Relaxed point defects in N2Th3Te2O (P-4m2)

Each is one defect in a periodic cell, named by the atoms that it adds and removes. Nearby atoms may have rearranged, and its site needn't be the most stable one. Unless it was free, the lattice is the bulk crystal's, which may come from another functional.

Th in place of one Te atom (N32O16Te31Th49, charge +5, atomic moments summing to 0.5 μB), relaxed in r2SCAN+rVV10:
128
Lattice="8.2113 8.2113 0 -8.2113 8.2113 0 0 0 20.8637" pbc="T T T"
N 2.048 2.051 0.002
N -0.004 4.103 0.002
N 8.208 8.21 0.002
N -2.055 10.262 -0.002
N 2.047 10.262 -0.002
N 6.156 10.262 0.003
Th -0.004 2.051 1.13
Th -4.11 6.157 1.114
Th -0.004 6.16 1.124
Th 4.102 6.157 1.114
Th -4.107 10.262 1.122
Th -0.004 10.262 1.131
Th 4.099 10.262 1.122
Th -0.004 14.364 1.124
Te -2.056 4.107 3.259
Te 2.052 4.107 3.26
Te -6.16 8.21 3.26
Te -2.046 8.215 3.265
Te 2.04 8.215 3.265
Te 6.155 8.21 3.259
Te -2.047 12.312 3.265
Te 2.042 12.313 3.266
Th -0.004 2.054 5.287
Th -4.109 6.159 5.252
Th -0.004 6.182 5.324
Th 4.101 6.159 5.252
Th -4.074 10.265 5.301
Th 4.066 10.265 5.301
Th -0.004 14.348 5.323
Th -0.004 10.265 5.377
N -0.004 0.023 6.405
N -4.122 4.121 6.37
N -0.004 4.083 6.406
N 4.114 4.121 6.37
O -6.15 6.154 6.366
O -2.07 6.164 6.366
O 2.061 6.164 6.366
O 6.141 6.154 6.365
N -4.098 8.198 6.37
N -0.004 8.202 6.444
N 4.09 8.198 6.37
O -6.153 10.265 6.377
O -2.065 10.265 6.439
O 2.056 10.265 6.439
O 6.145 10.265 6.377
N -0.004 12.328 6.444
Th -2.128 4.153 7.614
Th 2.12 4.153 7.614
Th -6.091 8.166 7.614
Th 6.083 8.165 7.613
Th -2.059 8.201 7.776
Th 2.051 8.2 7.776
Th -2.058 12.329 7.775
Th 2.05 12.33 7.776
Te -0.007 6.008 9.274
Te -4.11 6.16 9.288
Te 4.102 6.156 9.288
Te -4.265 10.268 9.287
Te -0.004 10.264 9.304
Te 4.258 10.266 9.287
Te -0.007 14.526 9.275
Th -0.008 2.049 10.272
Te -2.076 8.196 11.542
Te 2.067 8.197 11.541
Te -2.077 12.332 11.542
Te 2.07 12.33 11.54
Te -1.971 4.024 11.577
Te 1.962 4.022 11.576
Te -6.248 8.291 11.577
Te 6.241 8.29 11.579
Th -0.005 10.264 13.029
Th -4.11 6.157 13.097
Th -0.005 6.193 13.122
Th 4.101 6.158 13.096
Th -4.098 10.263 13.122
Th 4.089 10.263 13.122
Th -0.004 14.333 13.123
Th -0.004 2.052 13.548
N -4.099 4.123 14.424
N 4.09 4.124 14.424
O -6.149 6.158 14.421
O -2.071 6.157 14.421
O 2.062 6.156 14.42
O 6.14 6.158 14.421
N -4.121 8.191 14.424
N -0.004 8.204 14.424
N 4.112 8.192 14.424
O -2.069 10.264 14.426
O 2.059 10.263 14.425
N -0.004 12.322 14.424
N -0.004 4.149 14.577
O -6.122 10.263 14.587
O 6.113 10.263 14.587
N -0.004 16.377 14.577
Th -2.05 8.22 15.502
Th 2.04 8.22 15.501
Th -2.05 12.306 15.502
Th 2.04 12.306 15.502
Th -2.109 4.161 15.602
Th 2.099 4.161 15.603
Th -6.112 8.154 15.602
Th 6.102 8.154 15.602
Te -0.002 2.053 17.613
Te -4.109 6.16 17.591
Te -0.003 6.182 17.594
Te 4.103 6.158 17.59
Te -4.09 10.263 17.59
Te -0.002 10.262 17.566
Te 4.085 10.263 17.59
Te -0.002 14.344 17.596
Th -2.052 4.1 19.737
Th 2.045 4.1 19.737
Th -6.167 8.213 19.737
Th -2.052 8.214 19.728
Th 2.044 8.214 19.728
Th 6.159 8.213 19.737
Th -2.052 12.311 19.728
Th 2.044 12.311 19.728
N 4.102 4.103 20.856
N -2.055 6.158 20.857
N 2.048 6.157 20.858
N 6.156 6.156 20.857
N -4.109 8.211 20.855
N -0.004 8.212 20.861
N 4.102 8.211 20.855
N -0.004 12.313 20.861
N 4.102 12.314 20.855
N 2.048 14.367 20.857

Th in place of one Te atom (N32O16Te31Th49, charge -1, atomic moments summing to 1.7 μB), loosely relaxed in r2SCAN+rVV10:
128
Lattice="8.2113 8.2113 0 -8.2113 8.2113 0 0 0 20.8637" pbc="T T T"
N -0.012 4.122 0.023
N -2.064 6.177 0.036
N 2.052 6.178 0.039
N -4.097 8.204 0.033
N -0.007 8.213 0.007
N 4.086 8.206 0.023
N -6.153 10.263 0.05
N -2.06 10.264 0
N -4.095 12.324 0.033
N -0.007 12.315 0.007
N 4.086 12.323 0.025
N -2.064 14.351 0.034
N 2.052 14.351 0.039
N -0.01 16.406 0.023
Th -0.007 2.053 1.128
Th -0.007 10.264 1.136
Th 4.104 10.264 1.133
Th -4.111 6.156 1.171
Th -0.007 6.157 1.154
Th 4.101 6.161 1.169
Th -4.112 10.264 1.154
Th -0.007 14.371 1.153
Te -2.057 4.104 3.28
Te 2.049 4.108 3.285
Te -6.162 8.209 3.286
Te -2.055 8.211 3.284
Te 2.049 8.218 3.28
Te 6.154 8.213 3.28
Te -2.055 12.318 3.284
Te 2.049 12.309 3.28
Th -0.003 2.053 5.397
Th -4.111 6.158 5.402
Th -0.004 6.159 5.401
Th 4.101 6.158 5.402
Th -4.11 10.264 5.402
Th -0.005 10.264 5.401
Th 4.101 10.264 5.4
Th -0.004 14.37 5.401
O 2.049 2.053 6.434
N -0.004 4.105 6.437
N 4.101 4.106 6.441
O -2.058 6.158 6.432
O 2.049 6.158 6.435
O 6.154 6.159 6.433
N -4.11 8.211 6.44
N -0.004 8.211 6.439
N 4.102 8.211 6.44
N 8.207 8.212 6.437
O -2.058 10.264 6.437
O 2.049 10.264 6.436
O 6.154 10.264 6.431
N -0.004 12.318 6.439
N 4.102 12.317 6.439
O 2.049 14.37 6.434
Th -2.056 4.105 7.814
Th 2.046 4.105 7.816
Th -6.165 8.212 7.816
Th -2.058 8.21 7.815
Th 2.049 8.21 7.815
Th 6.155 8.212 7.815
Th -2.057 12.318 7.815
Th 2.049 12.318 7.815
Te -0.004 2.052 9.286
Te -4.108 6.158 9.294
Te -0.006 6.159 9.288
Te 4.103 6.157 9.293
Te -4.11 10.264 9.299
Te -0.004 10.265 9.288
Te 4.104 10.264 9.295
Te -0.006 14.368 9.289
Te -2.056 4.099 11.544
Te 2.044 4.106 11.535
Te -6.168 8.21 11.536
Te -2.042 8.212 11.533
Te 2.036 8.214 11.54
Te 6.155 8.218 11.543
Te -2.043 12.318 11.534
Te 2.035 12.315 11.538
Th -0.004 6.149 13.045
Th -4.109 6.157 13.021
Th 4.102 6.16 13.022
Th -4.099 10.264 13.021
Th -0.004 10.264 13.047
Th 4.09 10.264 13.044
Th -0.005 14.38 13.046
Th -0.003 2.053 13.067
O -6.116 10.263 14.334
N -0.009 0.017 14.427
N -0.01 4.087 14.427
O -2.056 6.168 14.398
O 2.047 6.171 14.391
N -4.077 8.203 14.386
N -0.005 8.21 14.417
N 4.074 8.203 14.4
O -2.053 10.264 14.427
O 2.039 10.264 14.435
O 6.121 10.264 14.397
N -4.076 12.325 14.387
N -0.005 12.318 14.417
N 4.073 12.325 14.399
O -2.055 14.36 14.399
O 2.048 14.358 14.391
Th 2.081 4.11 15.444
Th -6.131 8.207 15.446
Th -2.083 4.115 15.455
Th -2.053 8.2 15.456
Th 2.044 8.198 15.462
Th 6.13 8.203 15.455
Th -2.052 12.328 15.456
Th 2.045 12.33 15.462
Th 0.184 2.052 17.609
Te 0.004 6.103 17.609
Te -4.105 6.166 17.604
Te 4.107 6.155 17.604
Te -4.377 10.267 17.599
Te -0.072 10.264 17.613
Te 4.189 10.261 17.605
Te -0.002 14.425 17.61
Th -2.072 4.135 19.738
Th 2.062 4.128 19.744
Th -6.15 8.189 19.74
Th -2.061 8.201 19.743
Th 2.048 8.2 19.737
Th 6.141 8.184 19.74
Th -2.06 12.327 19.741
Th 2.049 12.329 19.738
N 2.046 10.264 20.862
N 6.15 10.265 20.862
